Relaxed structures from a DFT study of RuCp2 adsorbed on fluorinated rutile TiO2(110), with 5.2 terminal F and 5.2 bridging F per nm²

They can include metastable forms and reference structures, such as a clean host or a free molecule. Learned potentials proposed many of the starting structures, and made any amorphous part.

A slab (C10F12H22O72RuTi36), relaxed in r2SCAN+rVV10 with the first 54 atoms held:
153
Lattice="10.9719 0 0 3.3121 10.4601 0 0 0 32" pbc="T T F"
H 0.694 0.504 5
H 3.074 2.247 5
H 5.455 3.991 5
H 7.835 5.734 5
H 10.216 7.477 5
H 12.597 9.221 5
H 6.2 1.511 5.433
O 2.484 1.582 5.391
O 4.865 3.325 5.391
H 8.581 3.255 5.433
H 10.962 4.998 5.433
O 7.245 5.068 5.391
H 2.371 6.741 5.433
O 9.626 6.812 5.391
H 4.751 8.485 5.433
O 12.007 8.555 5.391
H 7.132 10.228 5.433
O 3.415 10.299 5.391
O 6.676 0.872 6.001
O 9.057 2.615 6.001
O 11.438 4.358 6.001
O 2.846 6.102 6.001
O 5.227 7.845 6.001
O 7.608 9.588 6.001
Ti 0 0 7.27
Ti 5.486 0 7.27
O 9.032 0.152 7.27
O 4.321 1.591 7.27
Ti 2.381 1.743 7.27
Ti 7.867 1.743 7.27
O 11.413 1.895 7.27
O 6.701 3.335 7.27
Ti 4.761 3.487 7.27
Ti 10.247 3.487 7.27
O 2.821 3.639 7.27
O 9.082 5.078 7.27
Ti 1.656 5.23 7.27
Ti 7.142 5.23 7.27
O 5.202 5.382 7.27
O 11.463 6.821 7.27
Ti 4.037 6.973 7.27
Ti 9.523 6.973 7.27
O 7.583 7.125 7.27
O 2.871 8.565 7.27
Ti 6.417 8.717 7.27
Ti 11.903 8.717 7.27
O 9.963 8.869 7.27
O 5.252 10.308 7.27
O 6.676 0.872 8.538
O 9.057 2.615 8.538
O 11.438 4.358 8.538
O 2.846 6.102 8.538
O 5.227 7.845 8.538
O 7.608 9.588 8.538
O 2.401 1.733 9.291
O 4.78 3.475 9.29
O 7.161 5.22 9.29
O 9.541 6.962 9.29
O 11.923 8.707 9.291
O 3.33 10.449 9.29
O 8.624 0.727 10.535
Ti 6.7 0.869 10.482
O 4.763 1.003 10.545
O 11.004 2.47 10.535
Ti 9.081 2.613 10.484
O 7.145 2.748 10.545
O 2.411 4.212 10.535
Ti 11.461 4.355 10.485
O 9.524 4.49 10.547
O 4.791 5.955 10.534
Ti 2.868 6.098 10.484
O 11.903 6.233 10.546
O 7.172 7.699 10.533
Ti 5.249 7.841 10.482
O 3.312 7.975 10.546
O 9.555 9.443 10.532
Ti 7.631 9.585 10.478
O 5.693 9.719 10.544
Ti 1.253 0.895 10.579
Ti 3.633 2.638 10.568
Ti 6.014 4.383 10.577
Ti 8.395 6.127 10.568
Ti 10.774 7.87 10.579
Ti 13.155 9.613 10.566
O 2.395 1.739 11.834
O 4.776 3.483 11.832
O 7.156 5.227 11.832
O 9.537 6.972 11.832
O 11.916 8.713 11.832
O 3.327 10.457 11.832
O 6.698 0.867 12.517
O 9.078 2.61 12.524
O 11.454 4.351 12.527
O 2.858 6.09 12.524
O 5.239 7.833 12.517
O 7.625 9.579 12.513
Ti 5.459 0.053 13.689
Ti 7.841 1.801 13.705
Ti 10.221 3.541 13.712
Ti 12.598 5.284 13.713
Ti 4.004 7.025 13.704
Ti 6.389 8.769 13.689
O 9.031 0.172 13.81
O 4.358 1.557 13.776
O 11.412 1.915 13.818
O 6.739 3.305 13.782
O 2.816 3.654 13.818
O 9.117 5.049 13.793
O 5.195 5.399 13.809
O 11.492 6.788 13.793
O 7.576 7.146 13.804
O 2.901 8.529 13.782
O 9.958 8.892 13.805
O 5.287 10.271 13.776
Ti 10.951 0.044 13.891
Ti 2.363 1.783 13.897
Ti 4.74 3.531 13.891
Ti 7.121 5.273 13.893
Ti 9.5 7.018 13.897
Ti 11.884 8.762 13.893
F 6.689 0.87 15.015
F 9.069 2.611 15.027
F 11.451 4.356 15.032
F 2.86 6.1 15.027
F 5.239 7.841 15.015
F 7.62 9.586 15.017
F 2.445 1.668 15.663
F 4.809 3.425 15.657
F 7.172 5.212 15.662
F 9.534 6.97 15.667
F 11.925 8.69 15.662
F 3.368 10.407 15.658
H 4.942 1.251 16.939
H 7.008 7.411 16.901
H 9.862 9.509 16.898
H 5.393 9.608 16.931
C 5.353 0.731 17.791
C 6.608 7.91 17.77
C 5.762 9.062 17.786
C 9.508 10.037 17.77
Ru 7.643 9.54 18.789
C 6.859 7.529 19.123
C 5.493 9.392 19.149
C 9.797 9.676 19.121
C 5.122 1.082 19.156
H 7.47 6.698 19.439
H 10.404 8.84 19.431
H 4.517 1.906 19.499
H 4.889 10.219 19.488
C 5.821 0.146 19.979
C 6.171 8.445 19.977
H 5.838 0.138 21.058
H 6.169 8.429 21.056

A slab (C10F12H22O72RuTi36), relaxed in r2SCAN+rVV10 with the first 54 atoms held:
153
Lattice="10.9719 0 0 3.3121 10.4601 0 0 0 32" pbc="T T F"
H 0.694 0.504 5
H 3.074 2.247 5
H 5.455 3.991 5
H 7.835 5.734 5
H 10.216 7.477 5
H 12.597 9.221 5
H 6.2 1.511 5.433
O 2.484 1.582 5.391
O 4.865 3.325 5.391
H 8.581 3.255 5.433
H 10.962 4.998 5.433
O 7.245 5.068 5.391
H 2.371 6.741 5.433
O 9.626 6.812 5.391
H 4.751 8.485 5.433
O 12.007 8.555 5.391
H 7.132 10.228 5.433
O 3.415 10.299 5.391
O 6.676 0.872 6.001
O 9.057 2.615 6.001
O 11.438 4.358 6.001
O 2.846 6.102 6.001
O 5.227 7.845 6.001
O 7.608 9.588 6.001
Ti 0 0 7.27
Ti 5.486 0 7.27
O 9.032 0.152 7.27
O 4.321 1.591 7.27
Ti 2.381 1.743 7.27
Ti 7.867 1.743 7.27
O 11.413 1.895 7.27
O 6.701 3.335 7.27
Ti 4.761 3.487 7.27
Ti 10.247 3.487 7.27
O 2.821 3.639 7.27
O 9.082 5.078 7.27
Ti 1.656 5.23 7.27
Ti 7.142 5.23 7.27
O 5.202 5.382 7.27
O 11.463 6.821 7.27
Ti 4.037 6.973 7.27
Ti 9.523 6.973 7.27
O 7.583 7.125 7.27
O 2.871 8.565 7.27
Ti 6.417 8.717 7.27
Ti 11.903 8.717 7.27
O 9.963 8.869 7.27
O 5.252 10.308 7.27
O 6.676 0.872 8.538
O 9.057 2.615 8.538
O 11.438 4.358 8.538
O 2.846 6.102 8.538
O 5.227 7.845 8.538
O 7.608 9.588 8.538
O 2.404 1.734 9.29
O 4.784 3.477 9.29
O 7.165 5.221 9.29
O 9.546 6.964 9.29
O 11.926 8.708 9.29
O 3.335 10.451 9.29
O 8.621 0.724 10.534
Ti 6.683 0.856 10.482
O 4.761 1 10.547
O 11.001 2.466 10.535
Ti 9.063 2.599 10.484
O 7.142 2.744 10.547
O 2.409 4.209 10.535
Ti 11.443 4.341 10.485
O 9.522 4.487 10.548
O 4.788 5.952 10.534
Ti 2.85 6.085 10.484
O 11.901 6.229 10.548
O 7.17 7.696 10.532
Ti 5.231 7.827 10.482
O 3.309 7.972 10.547
O 9.552 9.44 10.532
Ti 7.613 9.571 10.478
O 5.691 9.716 10.547
Ti 1.16 0.826 10.575
Ti 3.54 2.569 10.574
Ti 5.921 4.314 10.573
Ti 8.301 6.057 10.573
Ti 10.681 7.8 10.575
Ti 13.062 9.543 10.571
O 2.395 1.738 11.834
O 4.776 3.482 11.833
O 7.156 5.227 11.833
O 9.535 6.971 11.833
O 11.917 8.713 11.832
O 3.327 10.456 11.833
O 6.699 0.862 12.518
O 9.079 2.606 12.525
O 11.455 4.345 12.528
O 2.859 6.085 12.525
O 5.24 7.828 12.518
O 7.626 9.574 12.514
Ti 5.459 0.047 13.69
Ti 7.842 1.795 13.705
Ti 10.221 3.536 13.713
Ti 12.598 5.277 13.713
Ti 4.004 7.019 13.706
Ti 6.39 8.762 13.69
O 9.033 0.17 13.812
O 4.36 1.554 13.775
O 11.414 1.911 13.821
O 6.741 3.302 13.781
O 2.818 3.651 13.82
O 9.12 5.046 13.792
O 5.197 5.396 13.812
O 11.494 6.785 13.791
O 7.577 7.143 13.807
O 2.904 8.526 13.782
O 9.961 8.888 13.806
O 5.289 10.269 13.776
Ti 10.952 0.038 13.894
Ti 2.363 1.777 13.898
Ti 4.74 3.524 13.893
Ti 7.12 5.266 13.894
Ti 9.501 7.013 13.899
Ti 11.884 8.755 13.893
F 6.69 0.867 15.015
F 9.069 2.608 15.027
F 11.451 4.352 15.032
F 2.86 6.096 15.027
F 5.238 7.838 15.016
F 7.621 9.583 15.017
F 2.449 1.665 15.663
F 4.814 3.42 15.659
F 7.178 5.207 15.662
F 9.538 6.967 15.669
F 11.93 8.686 15.661
F 3.372 10.401 15.66
H 7.045 7.43 16.876
H 9.903 9.517 16.89
H 5.44 9.634 16.939
H 4.993 1.264 16.968
C 5.404 0.731 17.812
C 6.648 7.919 17.753
C 5.808 9.075 17.786
C 9.554 10.034 17.771
Ru 7.692 9.53 18.791
C 6.901 7.518 19.099
C 9.848 9.654 19.115
C 5.181 1.064 19.182
C 5.542 9.386 19.154
H 7.51 6.68 19.402
H 10.453 8.812 19.412
H 4.58 1.886 19.54
H 4.943 10.211 19.506
C 5.88 0.114 19.989
C 6.218 8.425 19.967
H 6.219 8.394 21.046
H 5.902 0.091 21.068

A slab (C10F12H22O72RuTi36), relaxed in r2SCAN+rVV10 with the first 54 atoms held:
153
Lattice="10.9719 0 0 3.3121 10.4601 0 0 0 32" pbc="T T F"
H 0.694 0.504 5
H 3.074 2.247 5
H 5.455 3.991 5
H 7.835 5.734 5
H 10.216 7.477 5
H 12.597 9.221 5
H 6.2 1.511 5.433
O 2.484 1.582 5.391
O 4.865 3.325 5.391
H 8.581 3.255 5.433
H 10.962 4.998 5.433
O 7.245 5.068 5.391
H 2.371 6.741 5.433
O 9.626 6.812 5.391
H 4.751 8.485 5.433
O 12.007 8.555 5.391
H 7.132 10.228 5.433
O 3.415 10.299 5.391
O 6.676 0.872 6.001
O 9.057 2.615 6.001
O 11.438 4.358 6.001
O 2.846 6.102 6.001
O 5.227 7.845 6.001
O 7.608 9.588 6.001
Ti 0 0 7.27
Ti 5.486 0 7.27
O 9.032 0.152 7.27
O 4.321 1.591 7.27
Ti 2.381 1.743 7.27
Ti 7.867 1.743 7.27
O 11.413 1.895 7.27
O 6.701 3.335 7.27
Ti 4.761 3.487 7.27
Ti 10.247 3.487 7.27
O 2.821 3.639 7.27
O 9.082 5.078 7.27
Ti 1.656 5.23 7.27
Ti 7.142 5.23 7.27
O 5.202 5.382 7.27
O 11.463 6.821 7.27
Ti 4.037 6.973 7.27
Ti 9.523 6.973 7.27
O 7.583 7.125 7.27
O 2.871 8.565 7.27
Ti 6.417 8.717 7.27
Ti 11.903 8.717 7.27
O 9.963 8.869 7.27
O 5.252 10.308 7.27
O 6.676 0.872 8.538
O 9.057 2.615 8.538
O 11.438 4.358 8.538
O 2.846 6.102 8.538
O 5.227 7.845 8.538
O 7.608 9.588 8.538
O 2.401 1.732 9.29
O 4.782 3.476 9.29
O 7.162 5.219 9.29
O 9.543 6.963 9.29
O 11.923 8.706 9.29
O 3.332 10.45 9.29
O 8.624 0.727 10.533
Ti 6.698 0.869 10.478
O 4.763 1.003 10.546
O 11.006 2.471 10.534
Ti 9.081 2.612 10.482
O 7.145 2.747 10.546
O 2.414 4.213 10.535
Ti 11.461 4.356 10.484
O 9.527 4.491 10.547
O 4.793 5.956 10.535
Ti 2.869 6.098 10.485
O 11.906 6.234 10.548
O 7.173 7.699 10.534
Ti 5.248 7.841 10.484
O 3.314 7.976 10.548
O 9.555 9.443 10.533
Ti 7.63 9.583 10.482
O 5.694 9.719 10.547
Ti 1.26 0.901 10.572
Ti 3.641 2.644 10.575
Ti 6.021 4.387 10.573
Ti 8.402 6.131 10.572
Ti 10.783 7.875 10.574
Ti 13.162 9.618 10.573
O 2.397 1.741 11.833
O 4.777 3.483 11.834
O 7.158 5.227 11.833
O 9.538 6.972 11.833
O 11.918 8.716 11.833
O 3.327 10.457 11.833
O 6.696 0.861 12.514
O 9.082 2.609 12.518
O 11.462 4.353 12.524
O 2.866 6.092 12.528
O 5.241 7.832 12.525
O 7.622 9.575 12.518
Ti 5.462 0.049 13.69
Ti 7.843 1.794 13.69
Ti 10.226 3.542 13.705
Ti 12.605 5.283 13.713
Ti 4.01 7.024 13.713
Ti 6.388 8.767 13.706
O 9.03 0.174 13.806
O 4.358 1.554 13.776
O 11.415 1.916 13.811
O 6.742 3.299 13.776
O 2.824 3.657 13.82
O 9.123 5.048 13.782
O 5.2 5.397 13.82
O 11.501 6.792 13.793
O 7.579 7.141 13.811
O 2.904 8.53 13.792
O 9.959 8.889 13.806
O 5.285 10.272 13.782
Ti 10.957 0.044 13.893
Ti 2.365 1.787 13.894
Ti 4.748 3.525 13.897
Ti 7.125 5.273 13.893
Ti 9.505 7.015 13.894
Ti 11.886 8.761 13.899
F 6.692 0.869 15.017
F 9.073 2.612 15.015
F 11.452 4.354 15.027
F 2.862 6.098 15.032
F 5.242 7.842 15.028
F 7.621 9.584 15.016
F 2.439 1.688 15.66
F 4.829 3.41 15.663
F 7.194 5.167 15.659
F 9.557 6.954 15.663
F 11.918 8.713 15.669
F 3.337 10.432 15.662
H 8.973 0.815 16.908
H 4.511 0.938 16.921
H 9.422 9.19 16.892
H 7.376 3.024 16.955
C 4.87 0.386 17.776
C 8.618 1.34 17.782
C 7.78 2.498 17.806
C 9.02 9.688 17.761
Ru 6.746 0.847 18.791
C 4.594 0.712 19.139
C 8.9 0.972 19.132
C 9.26 9.3 19.113
C 7.547 2.844 19.172
H 9.502 0.132 19.441
H 9.865 8.464 19.429
H 3.994 1.542 19.477
H 6.944 3.67 19.517
C 8.238 1.901 19.992
C 8.573 10.217 19.967
H 8.565 10.197 21.045
H 8.252 1.887 21.071

A slab (C10F12H22O72RuTi36), relaxed in r2SCAN+rVV10 with the first 54 atoms held:
153
Lattice="10.9719 0 0 3.3121 10.4601 0 0 0 32" pbc="T T F"
H 0.694 0.504 5
H 3.074 2.247 5
H 5.455 3.991 5
H 7.835 5.734 5
H 10.216 7.477 5
H 12.597 9.221 5
H 6.2 1.511 5.433
O 2.484 1.582 5.391
O 4.865 3.325 5.391
H 8.581 3.255 5.433
H 10.962 4.998 5.433
O 7.245 5.068 5.391
H 2.371 6.741 5.433
O 9.626 6.812 5.391
H 4.751 8.485 5.433
O 12.007 8.555 5.391
H 7.132 10.228 5.433
O 3.415 10.299 5.391
O 6.676 0.872 6.001
O 9.057 2.615 6.001
O 11.438 4.358 6.001
O 2.846 6.102 6.001
O 5.227 7.845 6.001
O 7.608 9.588 6.001
Ti 0 0 7.27
Ti 5.486 0 7.27
O 9.032 0.152 7.27
O 4.321 1.591 7.27
Ti 2.381 1.743 7.27
Ti 7.867 1.743 7.27
O 11.413 1.895 7.27
O 6.701 3.335 7.27
Ti 4.761 3.487 7.27
Ti 10.247 3.487 7.27
O 2.821 3.639 7.27
O 9.082 5.078 7.27
Ti 1.656 5.23 7.27
Ti 7.142 5.23 7.27
O 5.202 5.382 7.27
O 11.463 6.821 7.27
Ti 4.037 6.973 7.27
Ti 9.523 6.973 7.27
O 7.583 7.125 7.27
O 2.871 8.565 7.27
Ti 6.417 8.717 7.27
Ti 11.903 8.717 7.27
O 9.963 8.869 7.27
O 5.252 10.308 7.27
O 6.676 0.872 8.538
O 9.057 2.615 8.538
O 11.438 4.358 8.538
O 2.846 6.102 8.538
O 5.227 7.845 8.538
O 7.608 9.588 8.538
O 2.403 1.734 9.29
O 4.784 3.477 9.29
O 7.165 5.221 9.29
O 9.545 6.964 9.29
O 11.926 8.708 9.29
O 3.335 10.451 9.29
O 8.62 0.723 10.533
Ti 6.68 0.855 10.478
O 4.759 0.998 10.546
O 11.002 2.466 10.534
Ti 9.062 2.599 10.482
O 7.141 2.743 10.546
O 2.41 4.209 10.535
Ti 11.443 4.342 10.484
O 9.523 4.487 10.547
O 4.789 5.951 10.535
Ti 2.851 6.085 10.485
O 11.902 6.23 10.548
O 7.169 7.694 10.534
Ti 5.231 7.828 10.484
O 3.31 7.972 10.548
O 9.55 9.439 10.533
Ti 7.611 9.571 10.482
O 5.69 9.714 10.547
Ti 1.159 0.826 10.572
Ti 3.541 2.569 10.573
Ti 5.92 4.312 10.575
Ti 8.301 6.056 10.572
Ti 10.681 7.8 10.574
Ti 13.062 9.543 10.575
O 2.398 1.735 11.832
O 4.779 3.477 11.833
O 7.158 5.221 11.832
O 9.539 6.966 11.833
O 11.919 8.71 11.834
O 3.328 10.452 11.833
O 6.695 0.855 12.514
O 9.081 2.601 12.518
O 11.462 4.344 12.525
O 2.866 6.084 12.528
O 5.242 7.824 12.525
O 7.622 9.567 12.518
Ti 7.926 1.671 13.69
Ti 10.312 3.414 13.706
Ti 1.718 5.157 13.713
Ti 4.096 6.898 13.714
Ti 6.474 8.639 13.705
Ti 8.857 10.387 13.69
O 9.031 0.168 13.782
O 4.359 1.548 13.8
O 11.417 1.91 13.788
O 6.742 3.293 13.8
O 2.826 3.651 13.798
O 9.122 5.04 13.805
O 5.2 5.39 13.798
O 11.501 6.785 13.814
O 7.579 7.134 13.788
O 2.905 8.525 13.814
O 9.96 8.883 13.782
O 5.287 10.266 13.805
Ti 2.432 1.678 13.893
Ti 4.815 3.421 13.898
Ti 7.196 5.167 13.894
Ti 9.576 6.909 13.893
Ti 11.953 8.657 13.898
Ti 3.364 10.396 13.894
F 6.695 0.855 15.018
F 9.078 2.6 15.016
F 11.456 4.342 15.028
F 2.865 6.086 15.032
F 5.247 7.83 15.028
F 7.625 9.571 15.015
F 10.955 0.028 15.66
F 2.397 1.744 15.661
F 4.789 3.462 15.669
F 7.15 5.221 15.662
F 9.513 7.008 15.66
F 11.878 8.765 15.664
H 8.895 0.797 16.932
H 4.434 0.923 16.896
H 7.297 3.006 16.899
H 9.341 9.172 16.948
C 4.784 0.396 17.771
C 8.532 1.348 17.786
C 7.694 2.506 17.768
C 8.932 9.697 17.798
Ru 6.65 0.885 18.791
C 4.494 0.763 19.12
C 8.801 1.02 19.149
C 7.448 2.892 19.121
C 9.158 9.349 19.164
H 3.891 1.603 19.427
H 6.842 3.728 19.435
H 9.399 0.189 19.489
H 9.758 8.522 19.512
C 8.131 1.973 19.975
C 8.463 10.292 19.983
H 8.133 1.992 21.054
H 8.444 10.304 21.061

A slab (C10F12H22O72RuTi36), relaxed in r2SCAN+rVV10 with the first 54 atoms held:
153
Lattice="10.9719 0 0 3.3121 10.4601 0 0 0 32" pbc="T T F"
H 0.694 0.504 5
H 3.074 2.247 5
H 5.455 3.991 5
H 7.835 5.734 5
H 10.216 7.477 5
H 12.597 9.221 5
H 6.2 1.511 5.433
O 2.484 1.582 5.391
O 4.865 3.325 5.391
H 8.581 3.255 5.433
H 10.962 4.998 5.433
O 7.245 5.068 5.391
H 2.371 6.741 5.433
O 9.626 6.812 5.391
H 4.751 8.485 5.433
O 12.007 8.555 5.391
H 7.132 10.228 5.433
O 3.415 10.299 5.391
O 6.676 0.872 6.001
O 9.057 2.615 6.001
O 11.438 4.358 6.001
O 2.846 6.102 6.001
O 5.227 7.845 6.001
O 7.608 9.588 6.001
Ti 0 0 7.27
Ti 5.486 0 7.27
O 9.032 0.152 7.27
O 4.321 1.591 7.27
Ti 2.381 1.743 7.27
Ti 7.867 1.743 7.27
O 11.413 1.895 7.27
O 6.701 3.335 7.27
Ti 4.761 3.487 7.27
Ti 10.247 3.487 7.27
O 2.821 3.639 7.27
O 9.082 5.078 7.27
Ti 1.656 5.23 7.27
Ti 7.142 5.23 7.27
O 5.202 5.382 7.27
O 11.463 6.821 7.27
Ti 4.037 6.973 7.27
Ti 9.523 6.973 7.27
O 7.583 7.125 7.27
O 2.871 8.565 7.27
Ti 6.417 8.717 7.27
Ti 11.903 8.717 7.27
O 9.963 8.869 7.27
O 5.252 10.308 7.27
O 6.676 0.872 8.538
O 9.057 2.615 8.538
O 11.438 4.358 8.538
O 2.846 6.102 8.538
O 5.227 7.845 8.538
O 7.608 9.588 8.538
O 2.401 1.732 9.293
O 4.781 3.476 9.294
O 7.162 5.219 9.294
O 9.542 6.963 9.293
O 11.923 8.707 9.293
O 3.332 10.45 9.293
O 8.624 0.727 10.534
Ti 6.699 0.868 10.471
O 4.763 1.002 10.547
O 11.006 2.471 10.535
Ti 9.081 2.612 10.476
O 7.145 2.747 10.547
O 2.414 4.213 10.537
Ti 11.461 4.356 10.479
O 9.526 4.491 10.548
O 4.793 5.955 10.536
Ti 2.868 6.098 10.48
O 11.906 6.234 10.549
O 7.172 7.698 10.535
Ti 5.248 7.841 10.479
O 3.313 7.976 10.549
O 9.554 9.443 10.534
Ti 7.629 9.583 10.476
O 5.693 9.719 10.548
Ti 1.259 0.901 10.572
Ti 3.641 2.643 10.575
Ti 6.021 4.387 10.574
Ti 8.402 6.131 10.572
Ti 10.782 7.875 10.575
Ti 13.162 9.618 10.573
O 2.396 1.74 11.837
O 4.777 3.483 11.838
O 7.157 5.226 11.837
O 9.537 6.971 11.836
O 11.917 8.716 11.837
O 3.326 10.457 11.836
O 6.696 0.86 12.512
O 9.083 2.609 12.518
O 11.462 4.352 12.527
O 2.865 6.092 12.53
O 5.24 7.831 12.526
O 7.62 9.573 12.518
Ti 5.461 0.047 13.682
Ti 7.845 1.793 13.683
Ti 10.228 3.541 13.704
Ti 12.605 5.282 13.713
Ti 4.01 7.022 13.713
Ti 6.387 8.763 13.704
O 9.03 0.174 13.806
O 4.357 1.552 13.775
O 11.415 1.915 13.814
O 6.741 3.298 13.775
O 2.824 3.656 13.824
O 9.123 5.048 13.785
O 5.2 5.395 13.825
O 11.501 6.792 13.797
O 7.578 7.14 13.814
O 2.902 8.53 13.797
O 9.958 8.889 13.806
O 5.283 10.27 13.785
Ti 10.958 0.042 13.892
Ti 2.365 1.784 13.892
Ti 4.749 3.523 13.895
Ti 7.126 5.271 13.892
Ti 9.506 7.013 13.892
Ti 11.886 8.76 13.896
F 6.69 0.868 15.016
F 9.07 2.611 15.016
F 11.452 4.353 15.03
F 2.861 6.097 15.035
F 5.242 7.841 15.03
F 7.621 9.585 15.015
F 2.445 1.682 15.662
F 4.834 3.402 15.665
F 7.195 5.16 15.661
F 9.553 6.959 15.665
F 11.91 8.722 15.671
F 3.33 10.436 15.664
H 9.418 9.173 16.843
H 8.944 0.796 16.862
H 4.487 0.908 16.909
H 7.331 2.995 16.924
C 8.596 1.321 17.738
C 9.013 9.655 17.719
C 4.853 0.346 17.754
C 7.75 2.473 17.771
Ru 6.735 0.812 18.764
C 4.583 0.652 19.122
C 8.893 0.953 19.085
C 7.526 2.816 19.139
C 9.266 9.251 19.065
H 9.503 0.116 19.387
H 9.88 8.417 19.365
H 3.979 1.473 19.474
H 6.919 3.636 19.489
C 8.575 10.152 19.934
C 8.232 1.876 19.952
H 8.25 1.859 21.031
H 8.578 10.121 21.012
